Relaxed structures from a DFT study of interstitial H at the intrinsic stacking fault on (111) in Au (Fm-3m)

They can include metastable forms, forms that only their symmetry keeps from distorting, and reference structures, such as a clean host or a free molecule. Many lattices were held, and may come from another functional. Learned potentials proposed many of the starting structures, and made any amorphous part.

A periodic cell with the fault and a point defect at one site (132 Au and 1 H atoms), relaxed in r2SCAN:
133
Lattice="8.7537 -5.054 0 0 10.108 0 0 0 26.2549" pbc="T T T"
Au 5.838 -3.37 2.363
Au 1.459 -0.842 2.364
Au 4.378 -0.843 2.363
Au 7.296 -0.84 2.363
Au 0.001 1.685 2.364
Au 2.916 1.684 2.363
Au 5.835 1.685 2.363
Au 1.459 4.214 2.363
Au 4.376 4.211 2.363
Au 7.296 4.212 2.364
Au 0.001 6.742 2.363
Au 2.92 6.739 2.363
Au 7.296 -4.211 4.745
Au 2.918 -1.684 4.742
Au 5.838 -1.685 4.742
Au 1.459 0.843 4.745
Au 4.376 0.842 4.742
Au 7.295 0.845 4.742
Au 0.001 3.369 4.742
Au 2.917 3.369 4.742
Au 5.837 3.37 4.742
Au 1.46 5.899 4.742
Au 4.379 5.896 4.742
Au 0.001 8.424 4.745
Au 4.376 -2.526 7.116
Au 7.296 -2.527 7.125
Au 0.001 0.001 7.127
Au 2.917 0 7.125
Au 5.836 0.001 7.117
Au 1.459 2.527 7.125
Au 4.379 2.528 7.116
Au 7.296 2.529 7.125
Au 0.001 5.053 7.116
Au 2.918 5.055 7.117
Au 5.838 5.054 7.125
Au 1.459 7.583 7.125
Au 5.831 -3.365 9.497
Au 1.461 -0.842 9.507
Au 4.381 -0.842 9.499
Au 7.294 -0.839 9.499
Au 0.001 1.686 9.507
Au 2.924 1.689 9.497
Au 5.834 1.682 9.499
Au 1.461 4.215 9.499
Au 4.374 4.212 9.499
Au 7.294 4.212 9.507
Au 0.001 6.733 9.497
Au 2.92 6.736 9.499
Au 7.294 -4.21 11.883
Au 2.941 -1.697 11.88
Au 5.851 -1.688 11.898
Au 1.461 0.844 11.883
Au 4.367 0.832 11.898
Au 7.291 0.857 11.898
Au 0.001 3.396 11.88
Au 2.904 3.366 11.898
Au 5.814 3.357 11.88
Au 1.464 5.911 11.898
Au 4.388 5.886 11.898
Au 0.001 8.422 11.883
Au 5.855 -3.379 14.314
Au 1.569 -0.905 14.305
Au 4.411 -0.86 14.313
Au 7.294 -0.803 14.313
H 0.001 0.001 14.347
Au 2.9 1.675 14.314
Au 5.804 1.665 14.313
Au 0.001 1.811 14.305
Au 7.186 4.149 14.305
Au 4.344 4.194 14.313
Au 1.461 4.251 14.313
Au 2.951 6.719 14.313
Au 0.001 6.761 14.314
Au 7.291 -4.209 16.73
Au 2.929 -1.69 16.731
Au 5.847 -1.686 16.712
Au 1.464 0.845 16.73
Au 4.37 0.835 16.712
Au 7.292 0.853 16.712
Au 0.001 3.382 16.731
Au 2.908 3.368 16.712
Au 5.826 3.364 16.731
Au 1.463 5.907 16.712
Au 4.385 5.889 16.712
Au 0.001 8.419 16.73
Au 4.386 -2.531 19.096
Au 7.298 -2.522 19.107
Au 0.001 0.001 19.098
Au 2.921 -0.004 19.107
Au 5.836 0.001 19.091
Au 1.457 2.532 19.107
Au 4.369 2.523 19.096
Au 7.29 2.528 19.107
Au 5.834 5.05 19.107
Au 0.001 5.065 19.096
Au 2.918 5.055 19.091
Au 1.465 7.582 19.107
Au 5.838 -3.37 21.481
Au 1.459 -0.841 21.484
Au 4.38 -0.844 21.479
Au 7.296 -0.838 21.479
Au 0.001 1.684 21.484
Au 2.917 1.684 21.481
Au 5.833 1.684 21.479
Au 1.459 4.216 21.479
Au 4.375 4.21 21.479
Au 7.296 4.213 21.484
Au 0.001 6.741 21.481
Au 2.922 6.738 21.479
Au 7.295 -4.211 23.862
Au 2.92 -1.685 23.858
Au 5.838 -1.684 23.859
Au 1.46 0.843 23.862
Au 4.377 0.842 23.859
Au 7.295 0.844 23.859
Au 0.001 3.372 23.858
Au 2.917 3.37 23.859
Au 5.835 3.369 23.858
Au 1.46 5.898 23.859
Au 4.378 5.896 23.859
Au 0.001 8.423 23.862
Au 4.379 -2.528 26.238
Au 7.297 -2.525 26.24
Au 0.001 0.001 26.24
Au 2.919 -0.001 26.24
Au 5.836 0.001 26.238
Au 1.458 2.529 26.24
Au 4.375 2.526 26.238
Au 7.294 2.528 26.24
Au 0.001 5.057 26.238
Au 2.918 5.055 26.238
Au 5.836 5.053 26.24
Au 1.461 7.582 26.24

A periodic cell with the fault and a point defect at one site (132 Au and 1 H atoms), relaxed in r2SCAN:
133
Lattice="8.7537 -5.054 0 0 10.108 0 0 0 26.2549" pbc="T T T"
Au 5.834 -3.368 2.365
Au 1.46 -0.843 2.362
Au 4.376 -0.841 2.364
Au 7.294 -0.843 2.364
Au 0 1.685 2.362
Au 2.92 1.686 2.365
Au 5.837 1.685 2.364
Au 1.459 4.211 2.364
Au 4.378 4.213 2.364
Au 7.294 4.211 2.362
Au 0 6.737 2.365
Au 2.917 6.739 2.364
Au 7.296 -4.212 4.74
Au 2.917 -1.684 4.743
Au 5.833 -1.683 4.745
Au 1.458 0.842 4.74
Au 4.379 0.844 4.745
Au 7.295 0.84 4.745
Au 0 3.368 4.743
Au 2.92 3.371 4.745
Au 5.837 3.37 4.743
Au 1.459 5.894 4.745
Au 4.375 5.898 4.745
Au 0 8.424 4.74
Au 4.368 -2.522 7.126
Au 7.29 -2.527 7.117
Au 0 0 7.128
Au 2.92 0.004 7.117
Au 5.836 0 7.132
Au 1.464 2.527 7.117
Au 4.386 2.532 7.126
Au 7.298 2.523 7.117
Au 0 5.043 7.126
Au 2.918 5.054 7.132
Au 5.834 5.058 7.117
Au 1.456 7.577 7.117
Au 5.819 -3.36 9.489
Au 7.291 -0.855 9.512
Au 1.463 -0.845 9.496
Au 4.368 -0.833 9.512
Au 0 1.69 9.496
Au 2.935 1.694 9.489
Au 5.849 1.688 9.512
Au 1.463 4.199 9.512
Au 4.386 4.221 9.512
Au 7.291 4.209 9.496
Au 0 6.719 9.489
Au 2.905 6.742 9.512
Au 7.185 -4.148 11.907
Au 2.902 -1.675 11.913
Au 5.805 -1.664 11.912
Au 7.292 0.805 11.912
Au 1.569 0.906 11.907
Au 4.41 0.858 11.912
Au 0 3.351 11.913
Au 2.948 3.39 11.912
Au 5.852 3.379 11.913
Au 1.462 5.859 11.912
Au 4.344 5.912 11.912
Au 0 8.297 11.907
H 0 0 11.952
Au 5.821 -3.361 14.341
Au 7.293 -0.852 14.326
Au 1.462 -0.844 14.343
Au 4.37 -0.836 14.326
Au 0 1.689 14.343
Au 2.933 1.693 14.341
Au 5.845 1.688 14.326
Au 1.461 4.202 14.326
Au 4.384 4.218 14.326
Au 7.291 4.21 14.343
Au 0 6.722 14.341
Au 2.908 6.742 14.326
Au 7.294 -4.211 16.72
Au 2.925 -1.689 16.727
Au 5.835 -1.682 16.722
Au 1.46 0.843 16.72
Au 4.379 0.842 16.722
Au 7.293 0.84 16.722
Au 0 3.377 16.727
Au 2.919 3.372 16.722
Au 5.829 3.365 16.727
Au 1.461 5.894 16.722
Au 4.374 5.896 16.722
Au 0 8.423 16.72
Au 4.38 -2.529 19.105
Au 7.296 -2.528 19.099
Au 0 0 19.1
Au 2.917 -0.001 19.099
Au 5.836 0 19.104
Au 1.458 2.526 19.099
Au 4.374 2.525 19.105
Au 7.295 2.528 19.099
Au 0 5.057 19.105
Au 2.918 5.054 19.104
Au 5.837 5.053 19.099
Au 1.459 7.582 19.099
Au 5.837 -3.37 21.481
Au 1.459 -0.842 21.479
Au 4.376 -0.842 21.48
Au 7.295 -0.843 21.48
Au 0 1.685 21.479
Au 2.916 1.684 21.481
Au 5.837 1.685 21.48
Au 1.459 4.211 21.48
Au 4.378 4.212 21.48
Au 7.295 4.212 21.479
Au 0 6.74 21.481
Au 2.917 6.739 21.48
Au 7.295 -4.212 23.859
Au 2.917 -1.684 23.86
Au 5.835 -1.685 23.859
Au 1.459 0.842 23.859
Au 4.377 0.843 23.859
Au 7.295 0.841 23.859
Au 0 3.369 23.86
Au 2.919 3.369 23.859
Au 5.837 3.37 23.86
Au 1.459 5.895 23.859
Au 4.376 5.897 23.859
Au 0 8.424 23.859
Au 4.376 -2.526 26.239
Au 7.294 -2.527 26.239
Au 0 0 26.24
Au 2.918 0.001 26.239
Au 5.836 0 26.239
Au 1.46 2.527 26.239
Au 4.378 2.528 26.239
Au 7.296 2.526 26.239
Au 0 5.053 26.239
Au 2.918 5.054 26.239
Au 5.836 5.055 26.239
Au 1.458 7.58 26.239

A periodic cell with the fault and a point defect at one site (132 Au and 1 H atoms), relaxed in r2SCAN:
133
Lattice="8.7537 -5.054 0 0 10.108 0 0 0 26.2549" pbc="T T T"
Au 5.836 -3.369 2.362
Au 1.459 -0.842 2.362
Au 4.378 -0.842 2.362
Au 7.295 -0.842 2.362
Au 0 1.684 2.362
Au 2.918 1.685 2.361
Au 5.836 1.684 2.362
Au 1.46 4.212 2.362
Au 4.377 4.212 2.362
Au 7.295 4.212 2.362
Au 0 6.739 2.362
Au 2.918 6.739 2.362
Au 7.295 -4.212 4.742
Au 2.918 -1.685 4.74
Au 5.837 -1.685 4.742
Au 1.46 0.842 4.741
Au 4.377 0.842 4.741
Au 7.295 0.842 4.742
Au 0 3.37 4.74
Au 2.918 3.369 4.741
Au 5.837 3.37 4.74
Au 1.46 5.896 4.742
Au 4.377 5.896 4.742
Au 0 8.423 4.742
Au 4.377 -2.527 7.121
Au 7.295 -2.527 7.121
Au 0 0 7.121
Au 2.918 -0.001 7.119
Au 5.836 0 7.121
Au 1.458 2.528 7.119
Au 4.378 2.528 7.119
Au 7.296 2.527 7.121
Au 0 5.054 7.121
Au 2.918 5.054 7.121
Au 5.837 5.054 7.121
Au 1.46 7.58 7.121
Au 5.836 -3.369 9.499
Au 8.752 -3.369 9.499
Au 4.378 -0.845 9.499
Au 7.296 -0.843 9.502
Au 2.918 1.685 9.492
Au 5.839 1.685 9.499
Au 1.458 4.213 9.499
Au 4.379 4.213 9.499
Au 7.294 4.211 9.502
Au 0 6.739 9.499
Au 2.918 6.74 9.502
Au 1.459 9.263 9.499
Au 2.918 -1.683 11.897
Au 5.842 -1.688 11.892
Au 1.449 0.836 11.873
Au 4.388 0.836 11.873
Au 7.301 0.839 11.892
Au 0.002 3.368 11.897
Au 2.918 3.382 11.873
Au 5.835 3.368 11.897
Au 8.748 3.366 11.892
Au 1.46 5.903 11.892
Au 4.377 5.903 11.892
Au 7.29 5.893 11.892
Au 2.918 1.685 14.189
Au 5.836 -3.369 14.297
Au 8.747 -3.37 14.3
Au 4.381 -0.848 14.3
Au 7.298 -0.844 14.305
Au 5.843 1.684 14.3
Au 1.456 4.218 14.3
Au 4.381 4.218 14.3
Au 7.293 4.21 14.305
Au 0 6.739 14.297
Au 2.918 6.742 14.305
Au 1.456 9.26 14.3
H 2.918 1.685 16.079
Au 2.918 -1.683 16.706
Au 5.85 -1.701 16.705
Au 1.374 0.793 16.737
Au 4.463 0.793 16.737
Au 7.316 0.838 16.705
Au 0.002 3.368 16.706
Au 5.835 3.368 16.706
Au 8.74 3.353 16.705
Au 2.918 3.468 16.737
Au 1.452 5.916 16.705
Au 4.384 5.916 16.705
Au 7.274 5.892 16.705
Au 4.38 -2.519 19.096
Au 7.301 -2.533 19.096
Au 2.918 -0.001 19.1
Au 5.852 -0.009 19.112
Au 1.458 2.528 19.1
Au 4.378 2.528 19.1
Au 7.29 2.521 19.096
Au 8.739 5.045 19.112
Au 0.009 5.052 19.096
Au 2.918 5.072 19.112
Au 5.828 5.052 19.096
Au 1.457 7.589 19.096
Au 5.836 -3.369 21.476
Au 1.457 -0.842 21.483
Au 4.379 -0.842 21.483
Au 7.3 -0.845 21.478
Au 0 1.682 21.483
Au 2.918 1.685 21.476
Au 5.837 1.682 21.483
Au 1.461 4.213 21.483
Au 4.376 4.213 21.483
Au 7.29 4.209 21.478
Au 0 6.739 21.476
Au 2.918 6.744 21.478
Au 2.918 -1.685 23.858
Au 5.838 -1.685 23.858
Au 1.46 0.843 23.86
Au 4.377 0.843 23.86
Au 7.297 0.842 23.858
Au 0.001 3.369 23.858
Au 2.918 3.369 23.86
Au 5.836 3.369 23.858
Au 1.459 5.898 23.858
Au 4.377 5.898 23.858
Au 7.294 5.896 23.858
Au -0.001 8.423 23.858
Au 4.377 -2.526 26.238
Au 7.296 -2.527 26.238
Au 0 0 26.236
Au 2.918 -0.001 26.238
Au 5.837 0 26.236
Au 1.459 2.527 26.238
Au 4.378 2.527 26.238
Au 7.295 2.527 26.238
Au 0.001 5.053 26.238
Au 2.918 5.054 26.236
Au 5.836 5.053 26.238
Au 1.46 7.582 26.238

A periodic cell with the fault and a point defect at one site (132 Au and 1 H atoms), relaxed in r2SCAN:
133
Lattice="8.7537 -5.054 0 0 10.108 0 0 0 26.2549" pbc="T T T"
Au 5.837 -3.369 2.363
Au 1.46 -0.842 2.365
Au 4.378 -0.842 2.363
Au 7.296 -0.841 2.363
Au 0.001 1.686 2.365
Au 2.918 1.685 2.363
Au 5.836 1.685 2.363
Au 1.46 4.213 2.363
Au 4.377 4.212 2.363
Au 7.295 4.212 2.365
Au 0.001 6.739 2.363
Au 2.92 6.739 2.363
Au 7.296 -4.211 4.744
Au 2.919 -1.684 4.742
Au 5.837 -1.685 4.743
Au 1.46 0.843 4.744
Au 4.377 0.843 4.743
Au 7.296 0.843 4.743
Au 0.001 3.37 4.742
Au 2.918 3.369 4.743
Au 5.836 3.37 4.742
Au 1.459 5.897 4.743
Au 4.378 5.897 4.743
Au 0.001 8.424 4.744
Au 4.378 -2.527 7.122
Au 7.296 -2.526 7.123
Au 0.001 0.001 7.124
Au 2.918 0 7.123
Au 5.837 0.001 7.121
Au 1.459 2.528 7.123
Au 4.377 2.527 7.122
Au 7.295 2.528 7.123
Au 0.001 5.055 7.122
Au 2.919 5.055 7.121
Au 5.837 5.054 7.123
Au 1.46 7.582 7.123
Au 5.838 -3.369 9.501
Au 1.46 -0.842 9.503
Au 4.378 -0.842 9.5
Au 7.295 -0.841 9.5
Au 0.001 1.685 9.503
Au 2.917 1.685 9.501
Au 5.836 1.685 9.5
Au 1.46 4.213 9.5
Au 4.377 4.212 9.5
Au 7.295 4.212 9.503
Au 0.001 6.741 9.501
Au 2.919 6.739 9.5
Au 7.296 -4.211 11.894
Au 2.921 -1.686 11.889
Au 5.836 -1.683 11.889
Au 1.459 0.843 11.894
Au 4.378 0.843 11.889
Au 7.295 0.842 11.889
Au 0.001 3.373 11.889
Au 2.919 3.371 11.889
Au 5.834 3.368 11.889
Au 1.46 5.896 11.889
Au 4.377 5.897 11.889
Au 0.001 8.424 11.894
Au 5.821 -3.36 14.282
Au 1.46 -0.842 14.295
Au 4.372 -0.836 14.297
Au 7.293 -0.849 14.297
Au 0.001 1.686 14.295
Au 2.934 1.694 14.282
Au 5.844 1.687 14.297
Au 1.462 4.205 14.297
Au 4.383 4.218 14.297
Au 7.295 4.212 14.295
Au 0.001 6.721 14.282
Au 2.911 6.741 14.297
Au 7.206 -4.159 16.667
Au 2.916 -1.683 16.698
Au 5.821 -1.667 16.699
Au 4.401 0.848 16.699
Au 7.288 0.821 16.699
Au 1.549 0.895 16.667
Au 0.001 3.367 16.698
Au 2.934 3.387 16.699
Au 5.839 3.371 16.698
Au 1.467 5.875 16.699
Au 4.355 5.902 16.699
Au 0.001 8.32 16.667
H 0.001 0.001 17.285
Au 4.374 -2.524 19.09
Au 7.291 -2.521 19.094
Au 2.925 0.002 19.094
Au 5.837 0.001 19.097
Au 1.464 2.533 19.094
Au 4.381 2.53 19.09
Au 7.293 2.521 19.094
Au 0.001 5.05 19.09
Au 2.919 5.055 19.097
Au 5.83 5.056 19.094
Au 1.462 7.575 19.094
Au 0.001 0.001 19.194
Au 5.837 -3.369 21.475
Au 1.471 -0.848 21.497
Au 4.382 -0.844 21.478
Au 7.295 -0.836 21.478
Au 0.001 1.698 21.497
Au 2.918 1.685 21.475
Au 5.832 1.682 21.478
Au 1.46 4.218 21.478
Au 4.373 4.21 21.478
Au 7.285 4.206 21.497
Au 0.001 6.74 21.475
Au 2.923 6.736 21.478
Au 7.294 -4.21 23.867
Au 2.921 -1.685 23.86
Au 5.839 -1.685 23.858
Au 1.461 0.844 23.867
Au 4.376 0.841 23.858
Au 7.295 0.845 23.858
Au 0.001 3.373 23.86
Au 2.917 3.369 23.858
Au 5.834 3.369 23.86
Au 1.46 5.899 23.858
Au 4.379 5.895 23.858
Au 0.001 8.422 23.867
Au 4.378 -2.527 26.237
Au 7.296 -2.525 26.241
Au 0.001 0.001 26.243
Au 2.919 0 26.241
Au 5.837 0.001 26.237
Au 1.459 2.529 26.241
Au 4.377 2.527 26.237
Au 7.294 2.527 26.241
Au 0.001 5.055 26.237
Au 2.919 5.055 26.237
Au 5.836 5.054 26.241
Au 1.461 7.581 26.241

A periodic cell with the fault and a point defect at one site (132 Au and 1 H atoms), relaxed in r2SCAN:
133
Lattice="8.7537 -5.054 0 0 10.108 0 0 0 26.2549" pbc="T T T"
H 2.918 1.683 0.586
Au 8.748 -3.369 2.37
Au 4.379 -0.85 2.37
Au 7.291 -0.841 2.366
Au 5.842 1.685 2.37
Au 1.455 4.214 2.37
Au 4.382 4.214 2.37
Au 7.3 4.213 2.366
Au 0 6.737 2.372
Au 2.918 6.732 2.366
Au 5.836 6.737 2.372
Au 1.458 9.258 2.37
Au 2.918 1.683 2.479
Au 2.918 -1.685 4.751
Au 5.841 -1.689 4.754
Au 1.447 0.834 4.777
Au 4.389 0.834 4.777
Au 7.3 0.838 4.754
Au 0.001 3.367 4.751
Au 2.918 3.382 4.777
Au 5.835 3.367 4.751
Au 8.75 3.365 4.754
Au 1.459 5.9 4.754
Au 4.377 5.9 4.754
Au 7.29 5.892 4.754
Au 4.378 -2.526 7.134
Au 7.297 -2.53 7.134
Au 2.918 -0.004 7.144
Au 5.839 -0.003 7.137
Au 1.457 2.527 7.144
Au 4.379 2.527 7.144
Au 7.294 2.524 7.134
Au 0.002 5.052 7.134
Au 2.918 5.056 7.137
Au 5.834 5.052 7.134
Au 8.751 5.051 7.137
Au 1.459 7.582 7.134
Au 4.378 -0.844 9.517
Au 7.296 -0.844 9.513
Au -0.001 1.682 9.517
Au 2.918 1.683 9.519
Au 5.837 1.682 9.517
Au 1.459 4.212 9.517
Au 4.377 4.212 9.517
Au 7.294 4.21 9.513
Au 0 6.737 9.513
Au 2.918 6.738 9.513
Au 5.836 6.737 9.513
Au 1.458 9.264 9.517
Au 5.837 -1.686 11.905
Au 1.459 0.841 11.906
Au 4.377 0.841 11.906
Au 7.296 0.84 11.905
Au 0 3.368 11.905
Au 2.918 3.368 11.906
Au 5.837 3.368 11.905
Au 1.46 5.895 11.905
Au 4.377 5.895 11.905
Au 7.295 5.894 11.905
Au 0 8.422 11.905
Au 2.918 8.421 11.905
Au 4.377 -0.844 14.308
Au 7.295 -0.844 14.308
Au 0 1.684 14.308
Au 2.918 1.683 14.309
Au 5.836 1.684 14.308
Au 1.459 4.21 14.308
Au 4.378 4.21 14.308
Au 7.295 4.21 14.308
Au 0 6.737 14.308
Au 2.918 6.737 14.308
Au 5.836 6.737 14.308
Au 1.46 9.264 14.308
Au 7.296 -4.213 16.697
Au 5.836 -1.686 16.697
Au 1.459 0.841 16.697
Au 4.378 0.841 16.697
Au 7.294 0.841 16.697
Au 0 3.368 16.698
Au 2.918 3.368 16.697
Au 5.837 3.368 16.698
Au 1.459 5.894 16.697
Au 4.377 5.894 16.697
Au 0.001 8.422 16.697
Au 2.918 8.421 16.698
Au 7.294 -2.528 19.076
Au 2.918 -0.001 19.075
Au 5.836 -0.001 19.077
Au 8.753 -0.001 19.076
Au 1.46 2.525 19.075
Au 4.377 2.525 19.075
Au 7.296 2.526 19.076
Au 2.918 5.052 19.077
Au 5.838 5.053 19.076
Au 1.459 7.578 19.076
Au 4.377 7.578 19.076
Au 0 10.107 19.077
Au 4.376 -0.845 21.452
Au 7.29 -0.841 21.456
Au 0 1.685 21.452
Au 2.918 1.683 21.458
Au 5.837 1.685 21.452
Au 1.457 4.209 21.452
Au 4.379 4.209 21.452
Au 7.3 4.213 21.456
Au 0 6.737 21.459
Au 2.918 6.732 21.456
Au 5.836 6.737 21.459
Au 1.461 9.263 21.452
Au 7.301 -4.206 23.839
Au 5.827 -1.685 23.839
Au 8.737 -1.677 23.822
Au 1.458 0.84 23.833
Au 4.379 0.84 23.833
Au 7.289 0.848 23.839
Au 2.918 3.369 23.833
Au 5.853 3.377 23.822
Au 1.456 5.886 23.839
Au 4.38 5.886 23.839
Au 0.009 8.423 23.839
Au 2.918 8.402 23.822
Au 7.274 -2.524 26.23
Au 2.918 -0.101 26.195
Au 0.003 0 26.229
Au 5.834 0 26.229
Au 8.739 0.015 26.23
Au 7.316 2.53 26.23
Au 1.373 2.575 26.195
Au 4.463 2.575 26.195
Au 2.918 5.05 26.229
Au 5.851 5.069 26.23
Au 1.453 7.559 26.23
Au 4.384 7.559 26.23

A periodic cell with the fault and a point defect at one site (132 Au and 1 H atoms), relaxed in r2SCAN:
133
Lattice="8.7537 -5.054 0 0 10.108 0 0 0 26.2549" pbc="T T T"
Au 1.466 2.523 0.101
Au 8.75 -3.381 2.403
Au 1.467 -0.844 2.374
Au 4.39 -0.849 2.377
Au 7.305 -0.848 2.374
Au 2.937 1.673 2.402
Au 5.849 1.677 2.377
Au 1.467 4.221 2.403
Au 4.382 4.206 2.374
Au 7.297 4.204 2.377
Au 0.008 6.741 2.377
Au 2.925 6.741 2.377
Au 5.838 6.73 2.377
Au 2.928 -1.687 4.758
Au 5.847 -1.692 4.758
Au 1.468 0.835 4.771
Au 4.389 0.835 4.761
Au 7.307 0.836 4.758
Au 0.007 3.365 4.771
Au 2.928 3.365 4.771
Au 5.842 3.362 4.758
Au 1.468 5.896 4.762
Au 4.382 5.89 4.758
Au 7.299 5.889 4.762
Au 0.008 8.422 4.758
Au 4.386 -2.532 7.135
Au 7.302 -2.534 7.142
Au 2.929 -0.006 7.142
Au 5.847 -0.006 7.136
Au 1.468 2.522 7.146
Au 4.387 2.52 7.142
Au 7.304 2.522 7.135
Au 5.843 5.048 7.136
Au 0.01 5.051 7.142
Au 2.926 5.051 7.143
Au 1.468 7.578 7.136
Au 0.007 10.102 7.143
Au 1.468 -0.847 9.518
Au 4.387 -0.848 9.517
Au 7.304 -0.848 9.518
Au 0.008 1.679 9.521
Au 2.928 1.679 9.521
Au 5.846 1.678 9.517
Au 1.468 4.207 9.521
Au 4.386 4.206 9.518
Au 7.302 4.206 9.517
Au 0.009 6.735 9.517
Au 2.927 6.735 9.517
Au 5.843 6.733 9.517
Au 7.303 -4.217 11.905
Au 2.926 -1.69 11.906
Au 5.845 -1.689 11.907
Au 1.468 0.837 11.908
Au 4.386 0.837 11.906
Au 7.303 0.837 11.907
Au 0.008 3.364 11.908
Au 2.927 3.364 11.908
Au 5.844 3.364 11.906
Au 1.468 5.892 11.905
Au 4.386 5.891 11.906
Au 0.009 8.418 11.906
Au 5.845 -3.374 14.309
Au 4.386 -0.847 14.309
Au 7.303 -0.847 14.311
Au 0.008 1.679 14.308
Au 2.928 1.679 14.308
Au 5.844 1.679 14.309
Au 1.468 4.207 14.308
Au 4.387 4.207 14.31
Au 7.304 4.207 14.308
Au 0.009 6.733 14.309
Au 2.927 6.733 14.308
Au 1.468 9.259 14.31
Au 7.305 -4.217 16.697
Au 5.844 -1.689 16.699
Au 1.47 0.836 16.695
Au 4.388 0.836 16.699
Au 7.303 0.837 16.699
Au 0.011 3.363 16.695
Au 2.928 3.363 16.695
Au 5.848 3.364 16.698
Au 1.469 5.89 16.697
Au 4.389 5.892 16.698
Au 0.01 8.415 16.698
Au 2.928 8.415 16.698
Au 4.388 -2.533 19.082
Au 7.306 -2.531 19.072
Au 0.014 -0.009 19.071
Au 2.928 -0.008 19.072
Au 5.842 -0.004 19.08
Au 1.471 2.52 19.077
Au 4.389 2.522 19.072
Au 7.306 2.52 19.082
Au 0.01 5.046 19.072
Au 2.932 5.047 19.071
Au 5.853 5.051 19.078
Au 1.47 7.567 19.078
Au 7.29 -0.84 21.444
Au 4.409 4.215 21.442
Au 1.472 9.236 21.442
Au 5.857 -3.368 21.461
Au 4.378 -0.847 21.463
Au 0.013 1.677 21.454
Au 2.931 1.677 21.455
Au 5.841 1.685 21.463
Au 1.472 4.204 21.454
Au 7.319 4.207 21.461
Au 0.009 6.719 21.461
Au 2.934 6.72 21.461
Au 8.679 -1.642 23.819
Au 1.469 0.732 23.817
Au 3.019 3.416 23.817
Au 7.312 -4.216 23.852
Au 5.825 -1.684 23.853
Au 4.381 0.84 23.853
Au 7.289 0.851 23.853
Au 5.871 3.369 23.852
Au 1.471 5.883 23.852
Au 4.407 5.908 23.852
Au 0.005 8.391 23.852
Au 2.936 8.393 23.852
H 1.474 2.518 24.449
Au 7.298 -2.531 26.249
Au 2.927 -0.009 26.248
Au 5.84 -0.003 26.243
Au 4.389 2.524 26.248
Au 0.005 5.054 26.249
Au 2.93 5.054 26.248
Au 5.847 5.051 26.243
Au 1.468 7.573 26.243
Au 0.006 10.097 26.248
Au 4.386 -2.531 26.251
Au 7.303 2.521 26.251
